Relaxed structures from a DFT study of gaseous MoCl4(OH); name: tetrachloro(hydroxo)molybdenum

They can include metastable forms and fragments. An ion may have rearranged or come apart. Learned potentials proposed many of the starting structures.

The cation of MoCl4(OH) (4 Cl, 1 H, 1 Mo and 1 O atoms, charge +1, singlet), relaxed in ωB97X-D3(BJ):
7
pbc="F F F"
Mo 0.348 0.004 0.03
Cl 1.152 -1.744 -0.956
Cl -1.088 -0.133 1.757
Cl 1.854 -0.045 1.646
Cl 1.074 1.884 -0.758
O -1.188 0.027 -0.907
H -2.153 0.006 -0.812

The anion of MoCl4(OH) (4 Cl, 1 H, 1 Mo and 1 O atoms, charge -1, triplet), relaxed in ωB97X-D3(BJ):
7
pbc="F F F"
Mo 0.328 -0.03 0.017
Cl 1.132 -1.921 -0.989
Cl -1.284 -1.359 1.254
Cl 1.206 0.748 1.979
Cl 1.763 1.351 -1.266
O -1.177 0.807 -0.692
H -1.968 0.404 -0.303
